Relaxed point defects in RuMo2Te4 (P-1)

Each is one defect in a periodic cell, named by the atoms that it adds and removes. Nearby atoms may have rearranged, and its site needn't be the most stable one. Unless it was free, the lattice is the bulk crystal's, which may come from another functional.

One interstitial Te atom (Mo16Ru8Te33, charge +4), relaxed in r2SCAN+rVV10:
57
Lattice="6.3131 6.5514 6.8001 -7.0538 7.5224 -6.9906 -8.0236 6.5421 7.019" pbc="T T T"
Te -5.795 8.782 -5.519
Ru -5.755 10.101 -3.21
Mo -4.022 5.512 -2.864
Te -8.277 9.12 -2.594
Te -4.708 8.041 -1.865
Mo -3.394 10.429 -1.81
Mo -3.063 3.353 -1.667
Mo -10.557 10.324 -1.665
Te -9.196 12.676 -1.491
Te -5.831 11.487 -0.954
Te -2.475 9.616 0.76
Te -2.113 2.495 0.885
Te -9.705 9.66 0.896
Te -6.167 8.323 1.337
Te 0.598 8.603 1.349
Te -6.639 15.292 1.408
Mo -4.901 10.675 1.61
Te -3.179 5.948 1.839
Te -3.554 13.02 1.754
Te -10.738 13.081 1.871
Te -7.199 11.83 2.546
Te -0.04 11.966 2.536
Te 0.233 4.752 2.609
Mo -3.893 8.526 2.821
Mo -4.275 15.51 2.779
Mo -11.457 15.616 2.876
Ru -2.556 10.932 3.066
Ru -2.201 3.844 3.181
Ru -9.752 10.953 3.189
Ru -6.234 9.544 3.699
Ru 0.863 9.685 3.718
Ru -6.571 16.577 3.738
Mo 2.591 5.038 3.949
Mo -4.905 11.976 3.996
Mo -4.467 4.95 4.115
Te -1.624 8.667 4.298
Te -9.152 15.808 4.255
Te -8.784 8.766 4.379
Te 1.872 7.562 5.008
Te -5.237 7.48 5.073
Te -5.599 14.485 5.063
Mo -3.903 9.86 5.2
Te 4.935 5.285 5.356
Te -2.538 12.204 5.388
Te -9.69 12.242 5.514
Te -6.417 10.818 5.975
Te 0.853 11.004 6.017
Te -6.68 18.014 5.98
Te -3.03 9.188 7.773
Te -5.293 12.895 8.278
Mo 1.793 10.106 8.531
Mo -5.471 10.152 8.616
Mo -5.815 17.29 8.57
Te -2.641 12.988 8.801
Te -0.427 11.219 9.547
Mo -4.885 15.145 9.753
Ru -3.046 10.551 10.049

One interstitial Te atom (Mo16Ru8Te33, charge -2), loosely relaxed in r2SCAN+rVV10:
57
Lattice="6.3131 6.5514 6.8001 -7.0538 7.5224 -6.9906 -8.0236 6.5421 7.019" pbc="T T T"
Ru -6.056 10.116 -3.433
Mo -3.986 5.482 -3.055
Te -8.344 9.056 -2.649
Te -4.766 7.975 -2.057
Mo -3.007 3.359 -1.762
Mo -10.504 10.404 -1.709
Mo -3.062 10.828 -1.148
Te -5.758 11.359 -1.003
Te -2.19 2.617 0.821
Te -9.629 9.448 0.847
Te 0.831 1.449 1.049
Te -2.294 9.541 0.989
Te 0.896 8.297 1.326
Te -6.131 8.332 1.351
Mo -4.804 10.702 1.597
Te -10.533 12.85 1.584
Te -3.067 6.039 1.796
Te -3.51 13.074 1.804
Mo -12.129 14.783 2.305
Te 0 11.894 2.375
Te -7.138 11.897 2.456
Te 0.372 5.02 2.587
Mo -4.326 15.645 2.726
Mo -3.885 8.547 2.903
Ru -2.112 3.92 3.13
Ru -9.679 10.867 3.099
Ru -2.541 10.973 3.173
Te -11.419 16.797 3.474
Ru 0.925 9.639 3.636
Ru -6.237 9.64 3.685
Ru -6.528 16.822 3.718
Mo -4.891 12.054 3.981
Mo -4.359 5.087 4.079
Mo 2.697 5.157 4.108
Te -8.76 8.661 4.32
Te -1.608 8.729 4.385
Te -8.887 15.97 4.609
Te -5.626 14.623 4.98
Te -5.31 7.56 5.066
Te 1.859 7.6 5.056
Mo -3.956 9.88 5.231
Te -9.684 12.256 5.373
Te -2.016 5.184 5.472
Te -2.621 12.252 5.516
Te 4.912 5.738 5.651
Te -6.43 11.052 5.939
Te 0.913 11.067 5.888
Te -6.561 18.16 5.968
Te -3.235 8.91 7.69
Te 0.349 7.981 8.385
Mo -5.659 10.178 8.41
Mo 1.797 10.284 8.525
Mo -5.74 17.155 8.476
Te -3.991 12.45 8.848
Te -0.346 11.672 9.418
Mo -4.788 15.033 9.737
Ru -2.553 10.926 10.574

One interstitial Te atom (Mo16Ru8Te33, charge +1, atomic moments summing to 0.8 μB), relaxed in r2SCAN+rVV10:
57
Lattice="6.3131 6.5514 6.8001 -7.0538 7.5224 -6.9906 -8.0236 6.5421 7.019" pbc="T T T"
Ru -5.758 10.198 -3.166
Mo -4.086 5.514 -2.878
Te -8.225 9.206 -2.592
Te -4.753 8.085 -1.857
Mo -3.374 10.459 -1.753
Mo -3.026 3.402 -1.715
Mo -10.511 10.413 -1.712
Te -5.8 11.541 -0.875
Te -2.057 2.587 0.819
Te -2.496 9.612 0.806
Te -9.709 9.644 0.865
Te -8.559 13.976 1.267
Te 0.865 8.323 1.367
Te 1.219 1.425 1.48
Te -6.238 8.302 1.494
Mo -4.929 10.665 1.676
Te -3.078 6.065 1.82
Te -3.524 13.037 1.759
Te -11.169 13.129 1.808
Te -0.087 11.872 2.499
Te 0.363 4.927 2.611
Te -7.226 11.733 2.673
Mo -4.172 15.618 2.75
Mo -3.891 8.542 2.888
Mo -11.502 15.698 2.91
Ru -2.147 3.919 3.105
Ru -9.828 11.018 3.13
Ru -2.574 10.953 3.098
Ru -6.519 16.674 3.6
Ru 0.915 9.643 3.689
Ru -6.194 9.55 3.848
Mo 2.68 5.06 4.019
Mo -4.892 12.027 4.014
Mo -4.452 5.02 4.077
Te -1.59 8.695 4.321
Te -8.78 8.795 4.317
Te -9.121 15.834 4.282
Te 1.956 7.575 4.996
Te -5.581 14.587 4.961
Te -5.188 7.5 5.176
Mo -3.866 9.905 5.241
Te -2.072 5.202 5.364
Te -2.555 12.265 5.411
Te -9.739 12.305 5.467
Te -6.675 17.986 5.903
Te 0.837 11.036 5.975
Te -6.313 10.987 6.088
Te -2.999 9.22 7.8
Te 0.783 7.959 8.154
Mo 1.855 10.311 8.493
Mo -5.863 17.208 8.525
Mo -5.429 10.28 8.676
Te -4.028 12.619 8.749
Te -0.465 11.416 9.48
Mo -4.798 15.136 9.747
Ru -3.032 10.535 10.089
Te -2.995 11.824 12.416

One interstitial Te atom (Mo16Ru8Te33, charge +3, atomic moments summing to 0.8 μB), relaxed in r2SCAN+rVV10:
57
Lattice="6.3131 6.5514 6.8001 -7.0538 7.5224 -6.9906 -8.0236 6.5421 7.019" pbc="T T T"
Te -5.793 8.78 -5.524
Ru -5.758 10.1 -3.211
Mo -4.031 5.518 -2.869
Te -8.275 9.123 -2.589
Te -4.72 8.045 -1.866
Mo -3.391 10.427 -1.815
Mo -3.063 3.368 -1.664
Mo -10.558 10.325 -1.66
Te -1.686 5.717 -1.496
Te -9.215 12.678 -1.484
Te -5.82 11.491 -0.954
Te -2.475 9.61 0.756
Te -2.112 2.493 0.89
Te -9.7 9.651 0.904
Te -6.167 8.325 1.34
Te 0.609 8.586 1.361
Te -6.629 15.289 1.402
Mo -4.905 10.674 1.61
Te -3.549 13.019 1.746
Te -3.177 5.95 1.839
Te -10.742 13.08 1.865
Te -7.203 11.83 2.544
Te -0.048 11.965 2.537
Te 0.232 4.759 2.611
Mo -3.893 8.526 2.82
Mo -4.272 15.511 2.781
Mo -11.461 15.609 2.872
Ru -2.564 10.929 3.06
Ru -2.203 3.845 3.184
Ru -9.758 10.971 3.191
Ru -6.233 9.547 3.702
Ru 0.869 9.687 3.724
Ru -6.572 16.57 3.735
Mo 2.59 5.031 3.942
Mo -4.904 11.979 3.987
Mo -4.476 4.945 4.111
Te -1.621 8.667 4.296
Te -9.152 15.797 4.252
Te -8.789 8.791 4.392
Te 1.878 7.565 5.006
Te -5.24 7.482 5.072
Te -5.612 14.487 5.057
Mo -3.9 9.864 5.198
Te 4.937 5.278 5.352
Te -2.547 12.206 5.382
Te -6.403 10.829 5.981
Te 0.853 11.015 6.02
Te -6.68 18.01 5.979
Te -3.035 9.165 7.772
Te -5.259 12.889 8.267
Mo 1.793 10.108 8.535
Mo -5.477 10.156 8.627
Mo -5.82 17.289 8.579
Te -2.619 12.977 8.808
Te -0.429 11.211 9.53
Mo -4.871 15.148 9.763
Ru -3.042 10.538 10.044

One interstitial Te atom (Mo16Ru8Te33, charge -1, atomic moments summing to 0.9 μB), loosely relaxed in r2SCAN+rVV10:
57
Lattice="6.3131 6.5514 6.8001 -7.0538 7.5224 -6.9906 -8.0236 6.5421 7.019" pbc="T T T"
Ru -6.033 10.119 -3.432
Mo -3.983 5.472 -3.047
Te -8.335 9.067 -2.646
Te -4.767 7.954 -2.074
Mo -3.008 3.353 -1.765
Mo -10.498 10.406 -1.709
Mo -3.086 10.827 -1.14
Te -5.786 11.388 -1
Te -2.212 2.617 0.815
Te -9.63 9.442 0.848
Te -2.307 9.521 1.002
Te 0.767 1.533 1.067
Te 0.899 8.297 1.321
Te -6.136 8.332 1.358
Mo -4.811 10.692 1.6
Te -10.506 12.851 1.6
Te -3.069 6.037 1.795
Te -3.505 13.071 1.8
Mo -12.155 14.785 2.244
Te 0.002 11.888 2.375
Te -7.135 11.892 2.462
Te 0.366 5.011 2.574
Mo -4.32 15.642 2.727
Mo -3.89 8.54 2.907
Ru -2.115 3.919 3.122
Ru -9.673 10.862 3.099
Ru -2.538 10.969 3.169
Te -11.403 16.77 3.472
Ru 0.923 9.634 3.631
Ru -6.236 9.635 3.694
Ru -6.525 16.818 3.713
Mo -4.887 12.056 3.976
Mo -4.363 5.084 4.078
Mo 2.687 5.15 4.094
Te -8.758 8.66 4.317
Te -1.608 8.719 4.378
Te -8.876 15.994 4.636
Te 1.852 7.594 5.047
Te -5.62 14.623 4.982
Te -5.313 7.556 5.083
Mo -3.949 9.881 5.233
Te -9.683 12.251 5.377
Te -2.025 5.193 5.462
Te -2.612 12.257 5.499
Te 4.902 5.736 5.657
Te -6.422 11.059 5.94
Te 0.917 11.059 5.885
Te -6.554 18.153 5.972
Te -3.196 8.946 7.686
Te 0.36 7.971 8.384
Mo -5.625 10.194 8.413
Mo 1.791 10.285 8.521
Mo -5.733 17.155 8.482
Te -3.98 12.46 8.854
Te -0.353 11.641 9.437
Mo -4.789 15.031 9.738
Ru -2.569 10.931 10.586

Ru in place of one Te atom (Mo16Ru9Te31, charge +4), relaxed in r2SCAN+rVV10:
56
Lattice="6.3131 6.5514 6.8001 -7.0538 7.5224 -6.9906 -8.0236 6.5421 7.019" pbc="T T T"
Ru -5.812 7.878 -3.753
Ru -5.691 10.354 -3.211
Mo -3.992 5.575 -2.979
Te -8.103 9.165 -2.845
Mo -3.011 3.424 -1.766
Mo -10.533 10.379 -1.791
Mo -3.407 10.491 -1.787
Te -4.477 7.897 -1.616
Te -5.806 11.689 -0.918
Te -2.06 2.592 0.777
Te -9.667 9.599 0.797
Te -2.46 9.637 0.753
Te 0.883 8.385 1.289
Te -6.612 15.373 1.283
Te -6.236 8.326 1.394
Mo -4.903 10.682 1.616
Te -10.737 13.074 1.746
Te -3.544 13.053 1.709
Te -3.182 6.023 1.767
Te -0.078 11.96 2.362
Te 0.333 5 2.588
Te -7.185 11.853 2.564
Mo -4.261 15.602 2.672
Mo -3.911 8.54 2.822
Mo -11.598 15.581 2.915
Ru -2.548 10.971 3.035
Ru -2.148 3.936 3.069
Ru -9.732 10.974 3.072
Ru 0.929 9.695 3.602
Ru -6.579 16.65 3.604
Ru -6.223 9.617 3.75
Mo -4.498 4.998 4.017
Mo 2.706 5.155 3.965
Mo -4.869 12.015 3.97
Te -1.588 8.724 4.23
Te -9.156 15.792 4.202
Te -8.77 8.725 4.276
Te -5.581 14.569 4.937
Te 1.933 7.641 4.964
Te -5.243 7.513 5.083
Mo -3.869 9.882 5.182
Te -2.168 5.208 5.424
Te -2.535 12.22 5.38
Te -9.631 12.266 5.386
Te 0.861 11.014 5.885
Te -6.649 17.99 5.884
Te -6.312 10.953 6.068
Te -3.107 9.052 7.799
Mo 1.795 10.197 8.445
Mo -5.77 17.265 8.463
Mo -5.455 10.231 8.717
Te -4.077 12.604 8.663
Te -0.516 11.354 9.405
Mo -4.787 15.142 9.69
Ru -3.125 10.499 10.041
Te -2.987 11.845 12.353

Ru in place of one Te atom (Mo16Ru9Te31, charge +3, atomic moments summing to 0.9 μB), loosely relaxed in r2SCAN+rVV10:
56
Lattice="6.3131 6.5514 6.8001 -7.0538 7.5224 -6.9906 -8.0236 6.5421 7.019" pbc="T T T"
Ru -5.809 7.857 -3.699
Ru -5.699 10.351 -3.255
Mo -3.999 5.568 -2.982
Te -8.117 9.156 -2.814
Mo -3.008 3.425 -1.76
Mo -10.525 10.377 -1.787
Mo -3.406 10.481 -1.814
Te -4.473 7.89 -1.566
Te -5.802 11.664 -0.938
Te -2.474 9.636 0.747
Te -2.06 2.595 0.782
Te -9.668 9.602 0.8
Te 0.901 8.38 1.286
Te -6.598 15.37 1.282
Te -6.254 8.342 1.407
Mo -4.912 10.69 1.603
Te -3.547 13.051 1.702
Te -3.17 6.025 1.772
Te -10.729 13.076 1.755
Te -0.079 11.95 2.356
Te -7.187 11.863 2.548
Te 0.335 5.017 2.563
Mo -4.253 15.603 2.671
Mo -3.916 8.551 2.821
Mo -11.613 15.579 2.918
Ru -2.55 10.976 3.032
Ru -2.147 3.938 3.073
Ru -9.73 10.973 3.076
Ru 0.932 9.69 3.604
Ru -6.575 16.648 3.606
Ru -6.23 9.625 3.75
Mo -4.493 4.994 4.019
Mo 2.704 5.155 3.958
Mo -4.875 12.014 3.968
Te -1.592 8.728 4.229
Te -9.155 15.787 4.191
Te -8.772 8.724 4.291
Te -5.578 14.571 4.94
Te 1.938 7.641 4.968
Te -5.262 7.516 5.083
Mo -3.877 9.882 5.174
Te -2.157 5.205 5.423
Te -2.546 12.222 5.379
Te -9.628 12.264 5.383
Te 0.865 11.011 5.89
Te -6.64 17.989 5.889
Te -6.32 10.951 6.066
Te -3.125 9.055 7.789
Mo 1.799 10.199 8.453
Mo -5.767 17.265 8.469
Mo -5.449 10.247 8.707
Te -4.058 12.609 8.658
Te -0.512 11.357 9.406
Mo -4.783 15.142 9.695
Ru -3.112 10.504 10.032
Te -2.997 11.846 12.351

Ru in place of one Te atom (Mo16Ru9Te31, charge -1, atomic moments summing to 0.9 μB), loosely relaxed in r2SCAN+rVV10:
56
Lattice="6.3131 6.5514 6.8001 -7.0538 7.5224 -6.9906 -8.0236 6.5421 7.019" pbc="T T T"
Ru -5.696 10.124 -3.253
Mo -3.984 5.515 -2.943
Te -8.243 9.178 -2.656
Te -4.704 8.039 -1.915
Mo -3.323 10.391 -1.852
Mo -2.981 3.382 -1.725
Mo -10.522 10.381 -1.715
Te -5.735 11.469 -0.945
Te -2.103 2.553 0.848
Te -2.465 9.592 0.825
Te -9.65 9.603 0.866
Te -6.635 15.391 1.323
Te 0.905 8.368 1.37
Te -13.751 15.392 1.422
Te -6.185 8.326 1.481
Mo -4.87 10.671 1.679
Te -3.13 6.028 1.845
Te -3.495 13.028 1.772
Te -10.701 13.088 1.778
Te 0.382 4.832 2.547
Te -0.011 11.903 2.49
Te -7.159 11.856 2.583
Mo -4.267 15.588 2.733
Mo -11.402 15.648 2.75
Mo -3.876 8.551 2.941
Ru -2.163 3.915 3.133
Ru -2.532 10.946 3.137
Ru -9.711 10.988 3.133
Ru 0.953 9.657 3.699
Ru -6.558 16.663 3.666
Ru -6.201 9.618 3.809
Mo 2.704 5.01 3.948
Mo -4.866 12.036 4.032
Mo -4.484 4.994 4.073
Te -9.09 15.757 4.164
Te -8.75 8.736 4.331
Te -1.592 8.737 4.457
Te 1.962 7.553 4.999
Te -5.595 14.577 5.014
Te -5.235 7.509 5.157
Mo -3.9 9.908 5.35
Te -2.127 5.193 5.457
Te -2.542 12.247 5.462
Te -9.672 12.275 5.468
Te 0.926 11.046 5.953
Te -6.655 18.016 5.951
Te -6.345 11.014 6.072
Ru -2.958 9.192 7.643
Mo 1.798 10.207 8.508
Mo -5.769 17.252 8.536
Mo -5.32 10.188 8.569
Te -4.013 12.587 8.704
Te -0.511 11.332 9.423
Mo -4.762 15.123 9.746
Ru -3.062 10.452 9.983
Te -2.962 11.761 12.347

Mo in place of one Te atom (Mo17Ru8Te31, charge +2), relaxed in r2SCAN+rVV10:
56
Lattice="6.3131 6.5514 6.8001 -7.0538 7.5224 -6.9906 -8.0236 6.5421 7.019" pbc="T T T"
Ru -5.65 10.15 -3.257
Mo -3.983 5.529 -2.948
Te -8.241 9.204 -2.703
Mo -2.975 3.386 -1.752
Te -4.762 8.041 -1.849
Mo -3.341 10.39 -1.789
Mo -10.514 10.404 -1.741
Te -2.03 12.76 -1.535
Te -5.759 11.493 -0.944
Te -2.115 2.559 0.813
Te -9.642 9.612 0.837
Te -2.449 9.591 0.816
Te 0.918 8.373 1.334
Te -6.653 15.382 1.32
Te -13.758 15.38 1.43
Te -6.172 8.328 1.458
Mo -4.869 10.674 1.664
Te -3.168 6.032 1.803
Te -3.504 13.043 1.752
Te -10.668 13.085 1.76
Te -0.002 11.91 2.468
Te 0.375 4.817 2.58
Te -7.15 11.845 2.591
Mo -4.268 15.599 2.699
Mo -11.399 15.515 2.844
Mo -3.868 8.555 2.91
Ru -2.185 3.927 3.09
Ru -9.708 10.992 3.112
Ru -2.523 10.959 3.106
Ru 0.966 9.66 3.662
Ru -6.554 16.666 3.656
Ru -6.19 9.615 3.814
Mo 2.728 4.999 3.959
Mo -4.848 12.05 3.998
Mo -4.492 5.005 4.058
Te -9.087 15.758 4.24
Te -8.739 8.73 4.293
Te -1.578 8.756 4.398
Te 1.964 7.556 4.973
Te -5.575 14.585 4.994
Te -5.197 7.531 5.161
Mo -3.873 9.925 5.292
Te -2.123 5.215 5.418
Te -2.51 12.237 5.439
Te -9.665 12.266 5.461
Te 0.925 11.035 5.919
Te -6.657 18.028 5.937
Te -6.333 11.036 6.046
Mo -3.134 9.182 7.976
Mo -5.285 10.161 8.465
Mo 1.765 10.212 8.486
Mo -5.765 17.265 8.507
Te -4.021 12.583 8.711
Te -0.528 11.365 9.419
Mo -4.755 15.131 9.718
Ru -3.033 10.483 10.098

Mo in place of one Te atom (Mo17Ru8Te31, charge +1, atomic moments summing to 0.9 μB), loosely relaxed in r2SCAN+rVV10:
56
Lattice="6.3131 6.5514 6.8001 -7.0538 7.5224 -6.9906 -8.0236 6.5421 7.019" pbc="T T T"
Ru -5.652 10.147 -3.264
Mo -3.979 5.524 -2.951
Te -8.242 9.196 -2.682
Te -4.741 8.041 -1.866
Mo -3.337 10.391 -1.807
Mo -2.977 3.384 -1.744
Mo -10.519 10.395 -1.734
Te -2.04 12.766 -1.538
Te -5.755 11.485 -0.946
Te -2.11 2.56 0.826
Te -9.644 9.607 0.845
Te -2.454 9.592 0.81
Te 0.916 8.37 1.343
Te -6.645 15.389 1.315
Te -13.763 15.385 1.429
Te -6.185 8.332 1.463
Mo -4.869 10.675 1.66
Te -3.155 6.033 1.819
Te -3.503 13.041 1.753
Te -10.666 13.076 1.762
Te -0.002 11.907 2.47
Te 0.375 4.825 2.552
Te -7.153 11.852 2.576
Mo -4.268 15.6 2.71
Mo -11.393 15.532 2.805
Mo -3.871 8.558 2.91
Ru -2.176 3.929 3.109
Ru -9.703 10.985 3.12
Ru -2.522 10.96 3.103
Ru 0.959 9.66 3.671
Ru -6.558 16.665 3.656
Ru -6.194 9.618 3.802
Mo 2.718 4.997 3.96
Mo -4.853 12.047 4.003
Mo -4.49 4.998 4.062
Te -9.091 15.755 4.223
Te -8.744 8.727 4.314
Te -1.585 8.751 4.408
Te 1.964 7.558 4.979
Te -5.583 14.583 4.998
Te -5.207 7.53 5.154
Mo -3.88 9.926 5.286
Te -2.127 5.208 5.432
Te -2.517 12.245 5.435
Te -9.662 12.268 5.458
Te 0.927 11.04 5.926
Te -6.661 18.022 5.939
Te -6.337 11.027 6.041
Mo -3.106 9.217 7.938
Mo -5.283 10.164 8.472
Mo 1.78 10.211 8.49
Mo -5.762 17.257 8.513
Te -4.02 12.584 8.719
Te -0.525 11.356 9.415
Mo -4.759 15.131 9.727
Ru -3.03 10.489 10.098

Mo in place of one Te atom (Mo17Ru8Te31, charge -1, atomic moments summing to 0.9 μB), loosely relaxed in r2SCAN+rVV10:
56
Lattice="6.3131 6.5514 6.8001 -7.0538 7.5224 -6.9906 -8.0236 6.5421 7.019" pbc="T T T"
Ru -5.676 10.125 -3.252
Mo -3.983 5.513 -2.953
Te -8.255 9.187 -2.665
Te -4.714 8.04 -1.891
Mo -3.332 10.397 -1.83
Mo -2.987 3.372 -1.738
Mo -10.53 10.39 -1.731
Te -5.76 11.472 -0.951
Te -2.109 2.55 0.836
Te -9.658 9.598 0.849
Te -2.461 9.601 0.811
Te -6.648 15.404 1.315
Te 0.905 8.363 1.352
Te -13.731 15.372 1.432
Te -6.182 8.327 1.451
Mo -4.873 10.677 1.66
Te -3.127 6.037 1.829
Te -3.513 13.04 1.765
Te -10.691 13.072 1.769
Te 0.393 4.81 2.522
Te -0.008 11.907 2.474
Te -7.168 11.861 2.56
Mo -4.279 15.601 2.724
Mo -11.366 15.585 2.756
Mo -3.873 8.556 2.911
Ru -2.16 3.927 3.122
Ru -9.71 10.975 3.123
Ru -2.533 10.962 3.11
Ru 0.946 9.657 3.68
Ru -6.567 16.68 3.658
Ru -6.2 9.621 3.781
Mo 2.711 4.992 3.951
Mo -4.875 12.05 4.011
Mo -4.477 5.001 4.06
Te -9.086 15.747 4.218
Te -8.754 8.725 4.325
Te -1.601 8.751 4.437
Te 1.951 7.55 4.982
Te -5.604 14.586 5.003
Te -5.214 7.532 5.141
Mo -3.895 9.931 5.311
Te -2.122 5.198 5.447
Te -2.546 12.265 5.435
Te 5.004 5.262 5.452
Te -9.667 12.256 5.458
Te 0.919 11.044 5.935
Te -6.664 18.035 5.941
Te -6.344 11.005 6.045
Mo -2.98 9.261 7.857
Mo -5.233 10.133 8.478
Mo 1.799 10.218 8.494
Mo -5.77 17.247 8.522
Te -4.011 12.582 8.724
Te -0.514 11.361 9.408
Mo -4.768 15.119 9.735
Ru -3.017 10.517 10.105

Te in place of one Ru atom (Mo16Ru7Te33, charge +2, atomic moments summing to 1.6 μB), relaxed in r2SCAN+rVV10:
56
Lattice="6.3131 6.5514 6.8001 -7.0538 7.5224 -6.9906 -8.0236 6.5421 7.019" pbc="T T T"
Te -5.623 10.022 -3.434
Mo -3.938 5.447 -2.896
Te -8.505 9.187 -2.54
Mo -3.428 10.411 -1.789
Mo -2.978 3.313 -1.691
Mo -10.682 10.409 -1.656
Te -4.299 7.811 -1.611
Te -5.802 11.614 -0.773
Te -2.414 9.715 0.788
Te -2.13 2.553 0.918
Te -9.654 9.572 0.879
Te 0.914 8.382 1.331
Te -6.203 8.391 1.419
Te -6.704 15.406 1.357
Mo -4.884 10.774 1.646
Te -10.603 12.985 1.816
Te -3.499 13.131 1.759
Te -3.254 6.039 1.857
Te 0.212 5.15 2.377
Te 0.038 11.944 2.529
Te -7.171 11.88 2.595
Mo -3.851 8.602 2.776
Mo -11.381 15.472 2.765
Mo -4.407 15.617 2.793
Ru -2.525 11.039 3.08
Ru -2.225 3.939 3.163
Ru -9.673 10.91 3.177
Ru 0.968 9.639 3.661
Ru -6.69 16.72 3.684
Ru -6.193 9.639 3.777
Mo 2.598 5.02 3.895
Mo -4.857 12.087 3.995
Mo -4.567 5.031 4.116
Te -1.571 8.759 4.223
Te -8.741 8.633 4.342
Te -9.156 15.793 4.255
Te 1.903 7.535 4.979
Te -5.743 14.603 5.035
Te -5.181 7.578 5.109
Mo -3.849 9.941 5.175
Te -2.525 12.29 5.427
Te -2.181 5.196 5.484
Te -9.57 12.142 5.527
Te 0.887 10.963 5.947
Te -6.323 11.028 6.011
Te -6.781 18.084 5.988
Te -2.961 9.132 7.746
Te -6.446 7.651 7.875
Mo -5.433 10.211 8.512
Mo 1.718 10.218 8.533
Mo -5.737 17.248 8.533
Te -4.081 12.549 8.672
Te -0.561 11.458 9.452
Mo -4.771 15.086 9.742
Ru -3.113 10.458 10.021
Te -3.099 11.778 12.32

Te in place of one Ru atom (Mo16Ru7Te33, charge +4), relaxed in r2SCAN+rVV10:
56
Lattice="6.3131 6.5514 6.8001 -7.0538 7.5224 -6.9906 -8.0236 6.5421 7.019" pbc="T T T"
Te -5.625 10.07 -3.306
Mo -3.969 5.455 -2.927
Te -8.519 9.112 -2.586
Mo -2.991 3.344 -1.689
Mo -10.665 10.383 -1.669
Mo -3.361 10.429 -1.747
Te -4.142 7.795 -1.621
Te -5.676 11.788 -0.707
Te -2.397 9.676 0.811
Te -2.128 2.548 0.896
Te -9.648 9.59 0.878
Te 0.922 8.365 1.336
Te -6.734 15.414 1.337
Te -6.205 8.365 1.429
Mo -4.886 10.716 1.646
Te -10.615 13.002 1.801
Te -3.5 13.125 1.771
Te -3.239 6.025 1.858
Te 0.211 5.154 2.411
Te 0.017 11.941 2.513
Te -7.173 11.851 2.598
Mo -3.852 8.575 2.803
Mo -11.397 15.485 2.799
Mo -4.435 15.613 2.765
Ru -2.541 11.023 3.083
Ru -2.219 3.902 3.153
Ru -9.685 10.942 3.181
Ru 0.968 9.645 3.654
Ru -6.681 16.722 3.675
Ru -6.186 9.625 3.792
Mo 2.638 5.043 3.924
Mo -4.864 12.076 3.993
Mo -4.546 5.022 4.119
Te -1.565 8.755 4.241
Te -9.128 15.8 4.241
Te -8.744 8.665 4.345
Te 1.917 7.561 4.98
Te -5.751 14.591 5.022
Te -5.18 7.564 5.149
Mo -3.847 9.929 5.185
Te -2.531 12.29 5.419
Te -2.139 5.16 5.47
Te -9.562 12.152 5.545
Te 0.874 10.987 5.935
Te -6.33 11.018 6.032
Te -6.762 18.076 5.98
Te -2.981 9.138 7.761
Te -6.453 7.67 7.936
Mo 1.717 10.217 8.522
Mo -5.743 17.249 8.526
Mo -5.443 10.211 8.57
Te -4.085 12.551 8.685
Te -0.547 11.476 9.461
Mo -4.766 15.102 9.74
Ru -3.101 10.462 10.033
Te -3.042 11.809 12.319

Te in place of one Ru atom (Mo16Ru7Te33, charge +3, atomic moments summing to 0.8 μB), relaxed in r2SCAN+rVV10:
56
Lattice="6.3131 6.5514 6.8001 -7.0538 7.5224 -6.9906 -8.0236 6.5421 7.019" pbc="T T T"
Te -5.623 10.028 -3.416
Mo -3.968 5.438 -2.92
Te -8.507 9.182 -2.54
Mo -3.41 10.414 -1.791
Mo -2.995 3.322 -1.681
Mo -10.677 10.413 -1.652
Te -4.169 7.787 -1.634
Te -5.789 11.621 -0.772
Te -2.411 9.716 0.795
Te -2.119 2.557 0.916
Te -9.651 9.586 0.888
Te 0.918 8.353 1.332
Te -6.207 8.395 1.408
Te -6.702 15.4 1.356
Mo -4.892 10.774 1.649
Te -10.614 12.979 1.801
Te -3.512 13.134 1.76
Te -3.265 6.043 1.854
Te 0.206 5.144 2.392
Te 0.018 11.937 2.525
Te -7.179 11.885 2.599
Mo -3.861 8.605 2.776
Mo -11.378 15.472 2.759
Mo -4.406 15.615 2.79
Ru -2.536 11.04 3.084
Ru -2.228 3.935 3.162
Ru -9.691 10.923 3.191
Ru 0.964 9.629 3.66
Ru -6.68 16.724 3.679
Ru -6.2 9.639 3.778
Mo 2.605 5.022 3.897
Mo -4.867 12.091 4
Mo -4.564 5.032 4.12
Te -1.579 8.761 4.217
Te -9.137 15.801 4.231
Te -8.75 8.643 4.345
Te 1.911 7.53 4.979
Te -5.733 14.606 5.034
Te -5.188 7.58 5.12
Mo -3.854 9.94 5.175
Te -2.534 12.292 5.43
Te -2.174 5.195 5.481
Te -9.574 12.137 5.556
Te 0.87 10.975 5.94
Te -6.342 11.028 6.015
Te -6.783 18.079 5.986
Te -2.956 9.134 7.74
Te -6.428 7.647 7.877
Mo -5.43 10.201 8.516
Mo 1.719 10.215 8.532
Mo -5.75 17.239 8.532
Te -4.087 12.549 8.67
Te -0.557 11.467 9.454
Mo -4.772 15.087 9.743
Ru -3.116 10.458 10.016
Te -3.092 11.787 12.315
